Relaxed surfaces of MoS2P2 (P3m1)

Miller indices refer to the conventional cell with roughly a = 3.2 Å, c = 10.7 Å. A slab's termination, or an adsorbate's site, needn't be the most stable one. Unless it was free, the lattice is the bulk crystal's, which may come from another functional.

A (0001) slab (1 Mo, 2 P and 2 S atoms), relaxed in r2SCAN+rVV10 with the first atom held:
5
Lattice="3.2114 0 0 -1.6057 2.7811 0 0 0 22.1269" pbc="T T F"
S 0 1.854 10.378
S 0 1.854 7.291
Mo 0 0 8.834
P 0 0 13.617
P 1.606 0.927 14.853

A (11-20) slab (8 Mo, 16 P and 16 S atoms), relaxed in r2SCAN+rVV10:
40
Lattice="5.5622 0 0 0 10.8684 0 0 0 25.8198" pbc="T T F"
S 4.619 1.568 7.293
S 4.611 9.322 7.305
P 2.204 4.4 7.421
P 1.356 6.451 7.447
Mo 2.97 0.014 7.578
P 3.285 5.967 8.526
P 0.304 4.867 8.557
Mo 0.081 0.013 8.877
S 1.858 1.582 8.988
S 1.856 9.316 8.988
S 4.673 1.538 10.501
P 2.789 4.89 10.46
P 0.861 5.921 10.482
S 4.669 9.363 10.502
Mo 2.784 0.016 10.552
Mo 0.038 0.014 12.12
S 1.881 1.571 12.136
P 5.498 4.75 12.149
P 3.709 6.066 12.129
S 1.881 9.328 12.135
Mo 2.819 0.014 13.7
S 4.662 1.571 13.684
P 2.717 4.75 13.671
P 0.928 6.066 13.691
S 4.662 9.328 13.684
Mo 0.002 0.016 15.268
S 1.892 1.538 15.319
P 3.642 5.921 15.338
S 1.888 9.363 15.317
P 0.007 4.89 15.36
S 4.639 1.582 16.832
S 4.637 9.316 16.832
Mo 2.862 0.013 16.943
P 3.085 4.867 17.263
P 0.504 5.967 17.294
Mo 0.189 0.014 18.242
P 4.985 4.4 18.399
P 4.137 6.451 18.373
S 1.838 1.568 18.527
S 1.83 9.322 18.515

A (0001) slab (1 Mo, 2 P and 2 S atoms), relaxed in r2SCAN+rVV10 with the first atom held:
5
Lattice="3.2114 0 0 -1.6057 2.7811 0 0 0 22.2269" pbc="T T F"
S 0 1.854 11.849
P 0 0 7.271
P 1.606 0.927 8.508
Mo 0 0 13.392
S 0 1.854 14.936

A (10-13) slab (12 Mo, 24 P and 24 S atoms), relaxed in r2SCAN+rVV10 with the first 22 atoms held:
60
Lattice="6.4227 0 0 1.6057 13.7016 0 0 0 27.8163" pbc="T T F"
S 3.211 10.991 11.702
S 6.423 10.991 11.702
S 1.606 6.848 12.028
S 4.817 6.848 12.028
Mo 3.211 8.636 12.232
Mo 6.423 8.636 12.232
P 3.211 0.409 12.928
P 6.423 0.409 12.928
P 1.606 1.955 12.946
P 4.817 1.955 12.946
S 1.606 9.297 13.908
S 4.817 9.297 13.908
S 3.211 5.154 14.234
S 6.423 5.154 14.234
Mo 1.606 6.943 14.438
Mo 4.817 6.943 14.438
P 3.211 12.417 15.134
P 6.423 12.417 15.134
P 3.211 0.261 15.152
P 6.423 0.261 15.152
S 3.211 7.604 16.114
S 6.423 7.604 16.114
S 1.606 13.103 6.437
S 4.817 10.337 7.564
S 1.606 10.049 7.667
Mo 2.998 11.931 7.91
Mo 6.636 11.931 7.91
P 1.596 5.78 8.265
P 4.827 6.031 8.646
P 3.253 4.607 8.811
P 6.376 4.566 8.801
S 4.817 12.692 9.355
S 1.605 12.66 9.656
S 3.234 8.523 9.843
S 6.4 8.524 9.844
Mo 4.817 10.321 10.028
Mo 1.606 10.293 10.056
P 1.611 2.288 10.717
P 4.811 2.306 10.711
P 3.198 3.839 10.908
P 6.436 3.83 10.919
S 1.607 3.457 16.398
S 4.815 3.456 16.391
Mo 6.423 5.24 16.63
Mo 3.211 5.27 16.607
P 1.606 10.417 17.349
P 2.735 12.33 17.377
P 6.899 12.329 17.377
S 1.595 5.884 18.313
S 4.826 5.866 18.314
P 4.817 9.685 18.433
S 3.209 1.777 18.487
Mo 1.665 3.54 18.76
Mo 4.757 3.527 18.752
P 1.607 10.231 19.572
S 6.425 2.301 19.755
P 3.349 8.799 19.867
P 6.285 8.804 19.868
S 3.211 4.202 20.396
P 4.815 10.38 20.502

A (10-14) slab (6 Mo, 12 P and 12 S atoms), relaxed in r2SCAN+rVV10 with the first 10 atoms held:
30
Lattice="3.2114 0 0 0 15.5524 0 0 0 24.7753" pbc="T T F"
P 1.606 1.355 11.177
S 0 7.856 11.199
P 0 2.883 11.414
S 1.606 12.004 11.464
Mo 1.606 9.598 11.655
S 1.606 5.867 13.142
P 0 14.918 13.121
P 1.606 0.893 13.358
S 0 10.014 13.408
Mo 0 7.609 13.598
S 1.606 15.034 6.413
S 0 11.793 7.266
P 0 7.518 7.615
P 1.606 6.145 7.757
Mo 1.606 13.487 7.84
P 0 3.559 9.262
S 1.606 9.818 9.271
S 0 14.008 9.544
P 1.606 5.047 9.702
Mo 0 11.544 9.731
S 0 3.837 14.994
P 1.606 12.996 15.332
P 0 14.576 15.349
S 1.606 8.033 15.354
Mo 1.606 5.638 15.523
P 0 11.222 16.766
Mo 0 3.699 17.238
S 0 6.014 17.326
P 1.606 12.521 17.52
S 1.606 2.132 17.811
